Relaxed point defects in Cu2CdSiTe2Se2 (Fmm2)

Each is one defect in a periodic cell, named by the atoms that it adds and removes. Nearby atoms may have rearranged, and its site needn't be the most stable one. Unless it was free, the lattice is the bulk crystal's, which may come from another functional.

Cu in place of one Te atom (Cd6Cu13Se12Si6Te11, charge -1), loosely relaxed in r2SCAN+rVV10:
48
Lattice="-4.1736 8.4191 5.6345 -4.1736 8.4191 -5.6345 -8.3473 -8.4191 0" pbc="T T T"
Cu -6.192 6.261 -5.577
Se -10.07 0.014 -4.483
Se -6.622 8.457 -4.509
Se -5.977 4.119 -4.438
Se -10.671 4.315 -4.36
Cd -12.525 0.216 -3.384
Si -8.274 -0.115 -3.04
Cd -8.29 4.155 -3.033
Si -4.092 4.168 -3.046
Si -12.53 4.329 -2.979
Si -8.426 8.444 -3.045
Te -8.296 -2.194 -1.588
Te -4.167 6.26 -1.637
Te -12.549 2.299 -1.483
Te -8.467 10.439 -1.477
Te -8.223 1.857 -1.432
Te -12.529 6.217 -1.351
Te -8.418 6.46 -1.443
Te -3.843 2.329 -1.296
Cu -10.41 -2.148 -0.201
Cu -6.246 6.176 -0.164
Cu -6.268 -2.057 -0.056
Cu -10.394 2.148 -0.09
Cu -10.635 10.452 -0.057
Cu -6.076 2.065 -0.032
Cu -6.342 10.513 -0.047
Cu -7.088 -6.101 0.085
Cu -1.332 2.289 0.109
Cu -10.444 6.222 0.123
Cu -14.588 6.198 0.192
Se -10.621 -0.042 0.976
Se -6.096 8.3 1.005
Se -6.138 -0.008 1.229
Se -6.508 4.163 1.191
Se -10.555 8.393 1.239
Se -10.235 -4.102 1.268
Se -10.345 4.113 1.329
Se -6.315 12.509 1.351
Si -12.534 0.404 2.188
Cd -8.465 0.063 2.626
Si -8.419 4.178 2.589
Cd -4.246 4.446 2.652
Cd -8.251 8.498 2.667
Cd -12.559 3.28 3.296
Te -8.277 6.143 4.203
Cu -12.543 0.877 4.348
Te -8.687 2.301 4.292
Te -4.089 6.739 4.337

Cu in place of one Te atom (Cd6Cu13Se12Si6Te11, charge -3), relaxed in r2SCAN+rVV10:
48
Lattice="-4.1736 8.4191 5.6345 -4.1736 8.4191 -5.6345 -8.3473 -8.4191 0" pbc="T T T"
Cu -6.212 6.177 -5.524
Se -9.987 -0.086 -4.451
Cd -12.521 1.125 -4.517
Se -5.964 4.035 -4.39
Se -6.729 8.262 -4.435
Se -10.636 4.473 -4.253
Si -8.254 -0.076 -3.032
Cd -8.248 4.121 -2.99
Si -4.072 4.168 -2.984
Si -8.464 8.248 -3.02
Si -12.514 4.33 -2.883
Te -12.526 2.124 -1.652
Te -4.175 6.32 -1.739
Te -8.306 -2.02 -1.516
Te -8.22 1.867 -1.39
Te -8.367 6.358 -1.351
Te -8.43 10.207 -1.408
Te -3.731 2.307 -1.236
Te -12.528 6.201 -1.244
Cu -7.125 -5.36 -0.371
Cu -9.65 -5.392 -0.333
Cu -10.505 -2.068 -0.214
Cu -10.465 2.067 -0.101
Cu -6.121 6.141 -0.103
Cu -10.644 10.413 -0.052
Cu -6.23 10.373 -0.066
Cu -6.263 -1.981 -0.035
Cu -6.02 2.048 -0.036
Cu -14.675 6.193 0.142
Cu -10.41 6.273 0.151
Se -10.682 -0.059 1.105
Se -6.001 8.22 1.126
Se -10.305 4.109 1.238
Se -6.543 4.103 1.209
Se -6.418 12.466 1.226
Se -6.21 0.018 1.302
Se -10.478 8.405 1.323
Se -10.223 -3.921 1.382
Si -8.452 4.128 2.614
Si -4.172 8.389 2.595
Cd -8.545 0.011 2.687
Cd -4.265 4.067 2.661
Cd -8.143 8.469 2.711
Cd -12.575 3.769 2.957
Cu -12.559 1.494 4.115
Te -8.298 6.096 4.222
Te -4.167 6.339 4.197
Te -8.764 2.28 4.368

Cu in place of one Te atom (Cd6Cu13Se12Si6Te11, charge -2, atomic moments summing to 0.6 μB), loosely relaxed in r2SCAN+rVV10:
48
Lattice="-4.1736 8.4191 5.6345 -4.1736 8.4191 -5.6345 -8.3473 -8.4191 0" pbc="T T T"
Cu -6.212 6.131 -5.496
Se -9.99 -0.111 -4.393
Se -5.949 4.013 -4.364
Se -6.728 8.245 -4.42
Cd -12.533 1.031 -4.256
Se -10.648 4.398 -4.272
Si -8.236 -0.142 -2.988
Cd -8.254 4.128 -2.975
Si -4.06 4.131 -2.958
Si -8.47 8.305 -3.002
Si -12.521 4.343 -2.897
Te -4.168 6.288 -1.724
Te -12.536 2.178 -1.589
Te -8.281 -2.161 -1.522
Te -8.482 10.317 -1.454
Te -8.183 1.84 -1.385
Te -12.544 6.204 -1.254
Te -8.408 6.388 -1.346
Te -3.771 2.261 -1.217
Cu -7.107 -5.596 -0.288
Cu -9.672 -5.627 -0.242
Cu -10.476 -2.146 -0.219
Cu -10.409 2.091 -0.124
Cu -6.158 6.089 -0.149
Cu -6.313 10.395 -0.101
Cu -6.246 -2.028 -0.017
Cu -6.038 2.045 0.043
Cu -10.643 10.396 -0.021
Cu -14.642 6.159 0.225
Cu -10.439 6.226 0.172
Se -10.641 -0.061 1.017
Se -6.05 8.219 1.033
Se -6.208 -0.022 1.305
Se -10.336 4.071 1.289
Se -6.521 4.111 1.258
Se -10.492 8.374 1.318
Se -6.373 12.423 1.279
Se -10.238 -3.994 1.367
Si -12.527 0.184 2.335
Si -8.451 4.114 2.634
Cd -8.53 0.013 2.681
Cd -8.169 8.443 2.705
Cd -4.268 4.342 2.761
Cd -12.56 3.481 3.034
Te -8.278 6.077 4.235
Cu -12.56 1.115 4.324
Te -4.141 6.691 4.328
Te -8.755 2.252 4.375

Cu in place of one Si atom (Cd6Cu13Se12Si5Te12, charge -3), loosely relaxed in r2SCAN+rVV10:
48
Lattice="-4.1736 8.4191 5.6345 -4.1736 8.4191 -5.6345 -8.3473 -8.4191 0" pbc="T T T"
Se -10.186 -0.018 -4.473
Se -6.522 8.416 -4.461
Se -10.687 4.244 -4.445
Se -6.019 4.15 -4.423
Si -8.337 0.006 -3.068
Cd -8.366 4.236 -3.112
Si -8.365 8.419 -3.062
Cd -4.18 8.418 -3.1
Si -12.544 4.232 -3.035
Si -4.152 4.184 -3.029
Te -8.317 -1.955 -1.513
Te -8.313 1.973 -1.5
Te -8.334 6.475 -1.471
Te -8.356 10.38 -1.508
Te -12.535 2.27 -1.445
Te -4.163 2.254 -1.411
Te -4.138 6.15 -1.44
Te -12.509 6.16 -1.411
Cu -6.304 -6.302 0.001
Cu -10.377 -2.057 -0.007
Cu -6.261 -2.085 -0.015
Cu -10.411 2.066 -0.045
Cu -6.266 2.119 0.004
Cu -2.057 2.153 0.031
Cu -14.646 6.262 0.002
Cu -10.405 6.298 0.006
Cu -6.25 6.354 0.002
Cu -10.431 10.5 -0.024
Cu -6.306 10.471 -0.005
Cu -10.406 14.693 0.02
Se -10.604 0.016 1.118
Se -10.236 -4.159 1.224
Se -6.059 -0.001 1.191
Se -10.194 4.174 1.175
Se -6.496 4.228 1.185
Se -10.643 8.415 1.189
Se -6.064 8.413 1.154
Se -6.468 12.579 1.214
Cu -12.492 0.009 2.544
Cd -8.454 -0.011 2.506
Cd -8.251 8.434 2.496
Si -8.35 4.209 2.587
Cd -12.508 4.08 2.67
Cd -4.195 4.357 2.687
Te -12.532 1.901 4.236
Te -8.363 2.262 4.198
Te -8.327 6.159 4.194
Te -4.183 6.547 4.245

Cu in place of one Si atom (Cd6Cu13Se12Si5Te12, charge -2, atomic moments summing to 0.8 μB), relaxed in r2SCAN+rVV10:
48
Lattice="-4.1736 8.4191 5.6345 -4.1736 8.4191 -5.6345 -8.3473 -8.4191 0" pbc="T T T"
Se -10.182 -0.019 -4.458
Se -10.694 4.234 -4.444
Se -6.027 4.183 -4.443
Se -6.533 8.429 -4.448
Si -8.33 -0.01 -3.066
Cd -8.371 4.239 -3.106
Si -8.377 8.436 -3.051
Cd -4.185 8.425 -3.095
Si -12.543 4.226 -3.025
Si -4.163 4.203 -3.034
Te -8.295 -1.985 -1.519
Te -8.303 1.958 -1.499
Te -8.352 6.481 -1.464
Te -8.359 10.409 -1.496
Te -12.53 2.264 -1.435
Te -4.165 2.267 -1.426
Te -12.504 6.159 -1.415
Te -4.138 6.157 -1.442
Cu -6.298 -6.31 0.01
Cu -10.358 -2.082 -0.038
Cu -6.247 -2.087 -0.005
Cu -10.394 2.047 -0.047
Cu -6.261 2.119 0.003
Cu -2.07 2.159 0.037
Cu -14.639 6.259 0.002
Cu -10.415 6.277 0.026
Cu -6.256 6.343 -0.02
Cu -10.432 10.509 -0.012
Cu -6.308 10.469 0.001
Cu -10.4 14.713 0.013
Se -10.585 -0.024 1.116
Se -10.237 -4.164 1.228
Se -6.056 0.004 1.187
Se -10.193 4.149 1.182
Se -6.495 4.229 1.182
Se -10.647 8.412 1.181
Se -6.092 8.395 1.151
Se -6.475 12.585 1.197
Cu -12.498 0.046 2.509
Cd -8.432 -0.003 2.519
Cd -8.28 8.436 2.508
Cd -12.512 4.056 2.641
Si -8.345 4.205 2.592
Cd -4.201 4.384 2.662
Te -8.357 2.264 4.204
Te -8.323 6.159 4.192
Te -12.537 1.867 4.268
Te -4.171 6.605 4.256

Cd in place of one Se atom (Cd7Cu12Se11Si6Te12, charge +2), relaxed in r2SCAN+rVV10:
48
Lattice="-4.1736 8.4191 5.6345 -4.1736 8.4191 -5.6345 -8.3473 -8.4191 0" pbc="T T T"
Cu -6.298 6.288 -5.616
Se -10.272 -0.03 -4.468
Se -10.664 4.179 -4.465
Se -6.064 4.19 -4.468
Se -6.487 8.398 -4.459
Si -8.428 0.029 -3.076
Si -12.506 4.206 -3.059
Si -4.205 4.205 -3.063
Cd -8.366 4.256 -3.063
Cd -4.204 8.427 -3.061
Si -8.319 8.418 -3.029
Te -4.157 2.252 -1.479
Te -12.622 6.172 -1.503
Te -8.277 -1.879 -1.402
Te -8.25 1.957 -1.425
Te -12.564 2.265 -1.402
Te -4.244 6.151 -1.426
Te -8.408 6.489 -1.422
Te -8.361 10.361 -1.436
Cu -10.385 -2.507 -0.279
Cu -10.36 2.488 -0.264
Cu -6.325 -6.35 -0.009
Cu -6.184 -2.148 0.018
Cu -6.175 2.118 0.03
Cu -2.117 2.076 0.001
Cu -14.716 6.312 -0.044
Cu -10.553 6.332 -0.047
Cu -6.33 6.35 0.025
Cu -10.495 10.527 -0.043
Cu -6.307 10.507 0.057
Cd -10.524 0.002 0.788
Se -5.933 -0.022 1.119
Se -6.551 4.215 1.142
Se -10.765 8.436 1.147
Se -10.23 -4.296 1.23
Se -10.314 4.278 1.235
Se -6.099 8.413 1.205
Se -6.535 12.654 1.167
Cd -8.478 8.417 2.517
Cd -8.109 0.026 2.584
Cd -12.642 4.228 2.633
Si -8.389 4.219 2.559
Cd -4.273 4.19 2.577
Si -4.238 8.419 2.561
Te -4.251 6.474 4.149
Te -12.558 1.926 4.177
Te -8.436 2.276 4.155
Te -8.325 6.163 4.151

Cd in place of one Se atom (Cd7Cu12Se11Si6Te12, charge -2), loosely relaxed in r2SCAN+rVV10:
48
Lattice="-4.1736 8.4191 5.6345 -4.1736 8.4191 -5.6345 -8.3473 -8.4191 0" pbc="T T T"
Se -10.271 -0.037 -4.433
Se -10.66 4.12 -4.409
Se -6.354 8.286 -4.395
Cd -8.265 4.225 -3.196
Si -8.375 -0.033 -3.096
Si -4.427 4.624 -3.121
Si -8.245 8.349 -3.05
Si -12.447 4.205 -2.907
Cd -4.136 8.324 -2.856
Te -8.101 -2.022 -1.575
Te -12.446 6.305 -1.551
Te -8.157 1.94 -1.535
Te -8.312 10.336 -1.52
Te -4.124 2.571 -1.395
Te -8.245 6.408 -1.436
Te -12.453 2.253 -1.265
Te -3.869 6.43 -0.856
Cu -10.514 10.316 -0.252
Cu -10.175 2.302 -0.15
Cu -14.556 6.33 -0.11
Cu -10.407 6.263 -0.056
Cu -10.379 14.591 -0.003
Cu -9.915 -2.383 0.06
Cu -6.138 -2.205 0.102
Cu -2.139 2.017 0.138
Cu -6.145 2.109 0.053
Cu -6.318 10.543 0.061
Cu -6.222 6.436 0.156
Cd -10.889 -0.088 0.894
Se -10.319 12.369 0.931
Se -10.703 8.368 1.141
Se -6.594 12.713 1.101
Se -5.874 -0.051 1.158
Se -10.255 4.205 1.227
Se -6.56 4.225 1.191
Se -10.146 -4.323 1.388
Se -6.474 8.511 1.357
Cd -8.484 0.026 2.001
Cd -12.732 4.126 2.497
Si -4.458 8.575 2.517
Si -8.386 4.192 2.613
Cd -4.255 4.283 2.609
Cd -8.67 8.632 2.861
Te -8.431 2.113 4.02
Te -4.184 6.584 4.144
Te -8.299 6.147 4.191
Te -12.628 1.999 4.269
Cu -10.448 2.045 5.572

Cd in place of one Se atom (Cd7Cu12Se11Si6Te12, charge +1, atomic moments summing to 0.6 μB), relaxed in r2SCAN+rVV10:
48
Lattice="-4.1736 8.4191 5.6345 -4.1736 8.4191 -5.6345 -8.3473 -8.4191 0" pbc="T T T"
Cu -6.282 6.303 -5.623
Se -10.281 -0.009 -4.47
Se -10.697 4.174 -4.47
Se -6.04 4.204 -4.462
Se -6.456 8.401 -4.436
Si -8.427 0.012 -3.088
Cd -8.372 4.25 -3.118
Si -12.509 4.209 -3.019
Si -4.194 4.221 -3.045
Si -8.305 8.417 -3.032
Cd -4.186 8.435 -3.027
Te -8.217 1.963 -1.491
Te -4.165 2.275 -1.455
Te -12.58 6.21 -1.508
Te -8.389 6.471 -1.451
Te -8.272 -1.903 -1.432
Te -12.537 2.259 -1.356
Te -4.224 6.163 -1.391
Te -8.369 10.366 -1.449
Cu -10.298 2.474 -0.274
Cu -10.359 -2.517 -0.247
Cu -14.68 6.328 -0.054
Cu -6.195 -2.145 0.033
Cu -6.197 2.107 0.046
Cu -2.105 2.073 0.002
Cu -10.517 6.324 -0.046
Cu -6.333 6.346 0.03
Cu -10.479 10.531 -0.016
Cu -6.323 10.522 0.044
Cd -10.558 0.011 0.876
Se -5.911 -0.024 1.134
Se -10.762 8.425 1.144
Se -6.555 4.211 1.152
Se -10.283 4.265 1.232
Se -6.249 8.422 1.208
Se -6.536 12.672 1.163
Se -10.227 -4.308 1.263
Cd -8.241 0.036 2.407
Si -4.321 8.407 2.483
Cd -12.628 4.206 2.615
Si -8.379 4.197 2.586
Cd -4.281 4.214 2.588
Cd -8.537 8.414 2.592
Te -4.242 6.495 4.148
Te -12.567 1.907 4.15
Te -8.389 2.238 4.155
Te -8.331 6.135 4.179
Cu -10.486 2.088 5.584

Cd in place of one Se atom (Cd7Cu12Se11Si6Te12, charge -3, atomic moments summing to 0.6 μB), relaxed in r2SCAN+rVV10:
48
Lattice="-4.1736 8.4191 5.6345 -4.1736 8.4191 -5.6345 -8.3473 -8.4191 0" pbc="T T T"
Cu -6.273 6.186 -5.576
Se -10.7 4.166 -4.466
Se -10.311 -0.014 -4.433
Se -6.376 8.33 -4.402
Cd -8.332 4.236 -3.255
Si -4.456 4.587 -3.165
Si -8.394 -0.022 -3.128
Si -8.279 8.368 -3.073
Si -12.538 4.171 -2.94
Cd -4.181 8.371 -2.8
Te -8.167 -2.026 -1.624
Te -8.142 1.957 -1.584
Te -12.493 6.322 -1.605
Te -4.133 2.523 -1.456
Te -8.246 6.412 -1.468
Te -8.301 10.339 -1.516
Te -12.316 2.224 -1.147
Te -3.855 6.373 -0.916
Cu -10.57 10.303 -0.338
Cu -14.563 6.337 -0.11
Cu -10.438 6.26 -0.134
Cu -6.201 -2.148 0.046
Cu -6.135 2.129 0.042
Cu -10.019 2.189 0.024
Cu -6.247 10.489 0.043
Cu -2.151 2.083 0.112
Cu -6.2 6.438 0.117
Cu -9.865 -2.125 0.209
Cd -11.148 0.021 0.806
Se -10.366 12.332 0.894
Se -10.736 8.361 1.088
Se -6.608 12.681 1.068
Se -5.923 -0.027 1.16
Se -10.241 4.237 1.192
Se -6.557 4.23 1.18
Se -10.242 -4.224 1.29
Se -6.513 8.475 1.37
Cd -8.669 -0.073 1.822
Cd -12.714 4.092 2.429
Si -8.395 4.179 2.6
Cd -4.255 4.3 2.588
Si -4.521 8.496 2.586
Cd -8.727 8.581 2.827
Te -8.48 2.037 3.914
Te -8.325 6.129 4.186
Te -4.25 6.545 4.224
Te -12.642 1.99 4.252
Cu -10.446 2.069 5.552

Cd in place of one Te atom (Cd7Cu12Se12Si6Te11, charge -2), relaxed in r2SCAN+rVV10:
48
Lattice="-4.1736 8.4191 5.6345 -4.1736 8.4191 -5.6345 -8.3473 -8.4191 0" pbc="T T T"
Cu -10.387 2.227 -5.382
Se -6.022 4.121 -4.397
Se -10.652 4.353 -4.36
Se -6.737 8.279 -4.424
Cd -12.511 0.975 -4.163
Si -8.215 -0.02 -3.038
Cd -8.318 4.224 -3.025
Si -12.521 4.274 -2.966
Si -4.109 4.259 -3.044
Si -8.524 8.341 -3.022
Te -4.177 6.386 -1.76
Te -8.36 -1.946 -1.493
Te -8.296 1.937 -1.454
Te -12.551 2.19 -1.547
Te -8.382 10.316 -1.464
Te -4.009 2.289 -1.404
Te -12.523 6.179 -1.354
Te -8.371 6.453 -1.385
Cu -10.557 -2.053 -0.157
Cu -6.288 -2.044 -0.056
Cu -10.455 2.025 -0.079
Cu -6.178 2.058 -0.054
Cu -6.131 6.204 -0.143
Cu -6.283 10.448 -0.009
Cu -10.483 10.487 -0.026
Cu -10.414 14.611 -0.003
Cu -14.651 6.215 0.06
Cu -10.426 6.297 0.068
Cu -2.231 2.118 0.418
Se -10.145 4.143 1.132
Se -6.433 4.167 1.144
Se -6.035 8.278 1.093
Se -14.135 8.372 1.138
Se -10.177 -4.091 1.185
Se -10.762 -0.031 1.167
Se -6.211 -0.003 1.224
Se -10.508 8.419 1.237
Se -6.433 12.542 1.228
Si -8.322 4.19 2.531
Cd -8.536 -0.023 2.58
Cd -4.149 4.172 2.571
Cd -8.203 8.427 2.594
Si -4.289 8.482 2.663
Cd -12.319 3.968 2.817
Te -8.445 2.267 4.196
Te -8.335 6.114 4.176
Te -4.165 6.392 4.187
Cd -12.598 1.919 4.44

Cd in place of one Te atom (Cd7Cu12Se12Si6Te11, charge -4), loosely relaxed in r2SCAN+rVV10:
48
Lattice="-4.1736 8.4191 5.6345 -4.1736 8.4191 -5.6345 -8.3473 -8.4191 0" pbc="T T T"
Cu -10.231 2.391 -5.479
Se -10.179 0.16 -4.59
Se -6.142 4.334 -4.509
Se -10.609 4.404 -4.345
Cd -12.525 0.131 -3.296
Si -4.263 4.318 -3.166
Si -8.203 8.04 -3.169
Si -8.37 -0.136 -3.029
Si -12.509 4.286 -3.017
Cd -8.326 4.235 -2.892
Te -8.268 -2.147 -1.553
Te -4.224 6.277 -1.557
Te -12.503 2.3 -1.461
Te -4.188 2.389 -1.506
Te -8.3 10.11 -1.479
Te -8.312 1.858 -1.449
Te -12.518 6.197 -1.367
Te -8.6 6.343 -1.163
Cu -1.916 2.625 -0.434
Cu -10.398 -2.079 -0.189
Cu -6.32 6.333 -0.089
Cu -14.721 6.429 -0.107
Cu -6.289 -1.943 -0.006
Cu -10.392 2.139 -0.001
Cu -6.224 2.107 0.019
Cu -10.348 10.539 0.026
Cu -6.266 10.551 0.003
Cu -10.608 6.127 0.362
Se -1.903 0.398 0.6
Se -10.641 -0.047 1.059
Se -6.007 8.391 1.139
Se -6.584 12.725 1.127
Se -10.184 -4.075 1.208
Se -6.559 4.226 1.16
Se -6.124 0.05 1.28
Se -10.638 8.413 1.263
Se -10.42 4.018 1.502
Cd -8.45 0.02 2.55
Cd -4.223 3.864 2.515
Cd -8.263 8.462 2.525
Si -12.432 0.011 2.585
Si -8.412 4.224 2.599
Cd -13.061 3.567 3.125
Te -4.155 6.228 3.922
Te -8.272 2.298 4.216
Te -8.338 6.206 4.208
Cd -12.227 1.43 4.657
Cu -6.145 6.504 5.477

Cd in place of one Te atom (Cd7Cu12Se12Si6Te11, charge -1, atomic moments summing to 0.6 μB), relaxed in r2SCAN+rVV10:
48
Lattice="-4.1736 8.4191 5.6345 -4.1736 8.4191 -5.6345 -8.3473 -8.4191 0" pbc="T T T"
Cu -10.403 2.143 -5.281
Se -9.981 -0.109 -4.426
Se -6.011 4.116 -4.437
Se -6.705 8.307 -4.448
Se -10.646 4.324 -4.347
Cd -12.526 0.962 -4.103
Si -8.199 -0.058 -3.014
Cd -8.286 4.221 -3.024
Si -12.522 4.279 -2.961
Si -4.132 4.253 -3.039
Si -8.49 8.378 -3.018
Te -4.165 6.376 -1.754
Te -8.282 1.918 -1.45
Te -12.562 2.201 -1.542
Te -8.424 10.355 -1.461
Te -8.324 -1.996 -1.438
Te -4.009 2.292 -1.406
Te -12.502 6.193 -1.373
Te -8.349 6.464 -1.391
Cu -10.546 -2.112 -0.157
Cu -10.455 2.051 -0.109
Cu -6.124 6.189 -0.142
Cu -6.231 -2.064 -0.02
Cu -6.171 2.063 -0.034
Cu -14.616 6.211 0.035
Cu -10.549 10.448 -0.024
Cu -6.303 10.41 -0.043
Cu -10.385 14.628 -0.007
Cu -10.41 6.261 0.056
Cu -2.178 2.148 0.366
Se -10.697 -0.04 1.092
Se -6.014 8.277 1.092
Se -10.218 -4.092 1.245
Se -6.17 -0.007 1.225
Se -10.23 4.121 1.167
Se -6.484 4.16 1.165
Se -10.512 8.382 1.239
Se -6.467 12.522 1.168
Si -12.543 0.149 2.538
Cd -8.497 -0.012 2.564
Si -8.375 4.176 2.557
Cd -4.216 4.282 2.627
Cd -8.198 8.422 2.597
Cd -12.526 4.04 2.677
Te -8.524 2.25 4.217
Te -8.309 6.106 4.183
Te -4.141 6.56 4.206
Cd -12.534 1.92 4.44

Cd in place of one Te atom (Cd7Cu12Se12Si6Te11, charge -3, atomic moments summing to 0.5 μB), loosely relaxed in r2SCAN+rVV10:
48
Lattice="-4.1736 8.4191 5.6345 -4.1736 8.4191 -5.6345 -8.3473 -8.4191 0" pbc="T T T"
Cu -10.229 2.308 -5.352
Se -10.152 0.064 -4.505
Se -6.115 4.33 -4.523
Se -10.658 4.393 -4.38
Cd -12.505 0.09 -3.188
Si -8.227 8.124 -3.217
Si -4.263 4.278 -3.143
Si -8.324 -0.042 -3.036
Si -12.531 4.278 -3.007
Cd -8.332 4.269 -2.964
Te -8.277 -2.058 -1.595
Te -8.345 1.927 -1.462
Te -4.186 2.344 -1.484
Te -4.214 6.226 -1.526
Te -8.33 10.136 -1.488
Te -12.525 2.3 -1.443
Te -12.502 6.195 -1.372
Te -8.544 6.39 -1.246
Cu -1.938 2.604 -0.359
Cu -10.38 -2.074 -0.197
Cu -6.316 6.319 -0.064
Cu -14.679 6.351 -0.067
Cu -6.284 -1.95 -0.032
Cu -6.255 2.098 0.002
Cu -10.418 2.164 0.022
Cu -6.301 10.526 -0.005
Cu -10.393 10.556 -0.018
Cu -10.54 6.166 0.286
Se -1.773 0.356 0.609
Se -10.655 -0.04 1.034
Se -10.195 -4.051 1.217
Se -6.572 4.21 1.161
Se -10.636 8.444 1.213
Se -5.99 8.38 1.152
Se -6.566 12.672 1.162
Se -6.172 0.045 1.26
Se -10.409 4.081 1.473
Cd -8.478 -0.005 2.545
Cd -4.229 3.881 2.496
Cd -8.267 8.446 2.53
Si -12.416 -0.04 2.578
Si -8.423 4.218 2.598
Cd -13.105 3.677 3.21
Te -4.102 6.215 3.939
Te -8.354 2.276 4.212
Te -8.32 6.195 4.211
Cd -12.254 1.473 4.588
Cu -6.112 6.484 5.452

Cd in place of one Si atom (Cd7Cu12Se12Si5Te12, charge -2), loosely relaxed in r2SCAN+rVV10:
48
Lattice="-4.1736 8.4191 5.6345 -4.1736 8.4191 -5.6345 -8.3473 -8.4191 0" pbc="T T T"
Cu -10.398 2.141 -5.566
Cu -6.289 6.253 -5.551
Se -10.193 -0.011 -4.452
Se -6.002 4.126 -4.409
Se -10.691 4.274 -4.42
Se -6.514 8.407 -4.447
Si -8.337 0.006 -3.067
Cd -8.354 4.229 -3.136
Si -8.364 8.419 -3.064
Cd -4.183 8.419 -3.077
Si -4.141 4.174 -3.018
Si -12.548 4.251 -3.021
Te -8.289 -1.958 -1.525
Te -8.29 1.98 -1.524
Te -8.383 6.458 -1.51
Te -8.377 10.389 -1.535
Te -12.534 2.28 -1.449
Te -4.153 2.252 -1.396
Te -4.141 6.144 -1.438
Te -12.514 6.169 -1.396
Cu -10.359 -2.108 -0.059
Cu -10.391 2.122 -0.104
Cu -6.295 6.283 -0.087
Cu -6.321 10.518 -0.069
Cu -6.251 -2.083 -0.012
Cu -6.265 2.111 0.001
Cu -10.413 6.295 0.014
Cu -10.422 10.496 -0.023
Cu -2.105 2.157 0.103
Cu -14.594 6.258 0.068
Se -10.417 0.02 1
Se -6.274 8.392 1.005
Se -6.038 0.001 1.172
Se -10.185 4.178 1.167
Se -6.512 4.217 1.165
Se -10.664 8.413 1.168
Se -6.454 12.559 1.229
Se -10.248 -4.143 1.25
Cd -12.52 0.026 2.537
Cd -8.346 8.431 2.545
Cd -8.362 -0.002 2.552
Cd -12.482 4.12 2.616
Si -8.348 4.209 2.589
Cd -4.233 4.326 2.627
Te -8.349 2.274 4.205
Te -8.322 6.15 4.199
Te -12.517 2.066 4.379
Te -4.182 6.391 4.372

Cd in place of one Si atom (Cd7Cu12Se12Si5Te12, charge -1, atomic moments summing to 0.8 μB), loosely relaxed in r2SCAN+rVV10:
48
Lattice="-4.1736 8.4191 5.6345 -4.1736 8.4191 -5.6345 -8.3473 -8.4191 0" pbc="T T T"
Cu -10.409 2.14 -5.545
Cu -6.292 6.25 -5.539
Se -10.199 -0.019 -4.448
Se -6.005 4.121 -4.421
Se -10.689 4.286 -4.425
Se -6.505 8.413 -4.446
Si -8.346 0.009 -3.065
Cd -8.358 4.233 -3.135
Si -8.364 8.42 -3.06
Cd -4.181 8.423 -3.069
Si -4.147 4.182 -3.019
Si -12.543 4.257 -3.015
Te -8.272 -1.954 -1.516
Te -8.281 1.983 -1.511
Te -8.391 6.457 -1.504
Te -8.387 10.387 -1.527
Te -4.141 2.246 -1.407
Te -12.525 2.28 -1.447
Te -4.123 6.147 -1.436
Te -12.527 6.176 -1.389
Cu -10.334 -2.103 -0.052
Cu -10.38 2.109 -0.097
Cu -6.287 6.279 -0.101
Cu -6.319 10.511 -0.073
Cu -6.224 -2.07 -0.019
Cu -6.247 2.111 -0.002
Cu -10.425 6.284 0.018
Cu -10.439 10.487 -0.028
Cu -2.103 2.169 0.108
Cu -14.619 6.246 0.064
Se -10.414 0.014 1.011
Se -6.276 8.382 0.991
Se -6.034 0.006 1.171
Se -10.191 4.169 1.173
Se -6.512 4.217 1.158
Se -10.672 8.407 1.172
Se -6.461 12.548 1.224
Se -10.244 -4.14 1.254
Cd -12.539 0.041 2.53
Cd -8.352 8.437 2.528
Cd -8.35 -0.002 2.557
Cd -12.493 4.133 2.609
Si -8.35 4.201 2.588
Cd -4.236 4.312 2.619
Te -8.368 2.266 4.208
Te -8.304 6.161 4.184
Te -12.514 2.078 4.379
Te -4.193 6.386 4.36

Si in place of one Se atom (Cd6Cu12Se11Si7Te12, charge -1, atomic moments summing to 0.6 μB), loosely relaxed in r2SCAN+rVV10:
48
Lattice="-4.1736 8.4191 5.6345 -4.1736 8.4191 -5.6345 -8.3473 -8.4191 0" pbc="T T T"
Se -10.683 4.202 -4.455
Se -6.04 4.16 -4.499
Se -10.218 -0.013 -4.43
Se -6.445 8.404 -4.417
Cd -8.347 4.213 -3.105
Si -4.203 4.231 -3.059
Si -8.333 8.418 -3.053
Cd -12.507 0.034 -2.963
Si -8.348 -0.015 -3.049
Si -12.51 4.226 -3.005
Te -8.342 -1.978 -1.476
Te -8.314 1.946 -1.466
Te -12.536 6.256 -1.517
Te -8.324 6.468 -1.452
Te -8.313 10.374 -1.466
Te -4.169 2.295 -1.433
Te -4.089 6.137 -1.402
Te -12.416 2.306 -1.324
Cu -10.467 6.287 -0.068
Cu -6.267 -2.104 -0.006
Cu -6.251 2.095 0.016
Cu -2.083 2.065 0.006
Cu -14.608 6.311 -0.014
Cu -6.221 6.346 -0.018
Cu -10.427 10.477 -0.04
Cu -6.235 10.515 -0.004
Cu -10.404 14.727 0.008
Cu -10.388 -2.119 0.122
Cu -10.32 2.004 0.189
Si -10.743 -0.093 1.01
Se -10.188 -4.277 1.213
Se -6.012 -0.016 1.197
Se -10.174 4.214 1.182
Se -6.491 4.224 1.181
Se -10.68 8.39 1.162
Se -6.14 8.424 1.213
Se -6.508 12.637 1.17
Cd -8.56 0.122 2.315
Si -12.514 0.025 2.485
Cd -12.53 4.179 2.545
Si -8.33 4.223 2.606
Cd -4.174 4.265 2.581
Cd -8.415 8.44 2.609
Te -12.539 1.941 4.172
Te -8.342 2.26 4.183
Te -8.327 6.161 4.215
Te -4.173 6.522 4.175
Cu -10.452 2.086 5.617
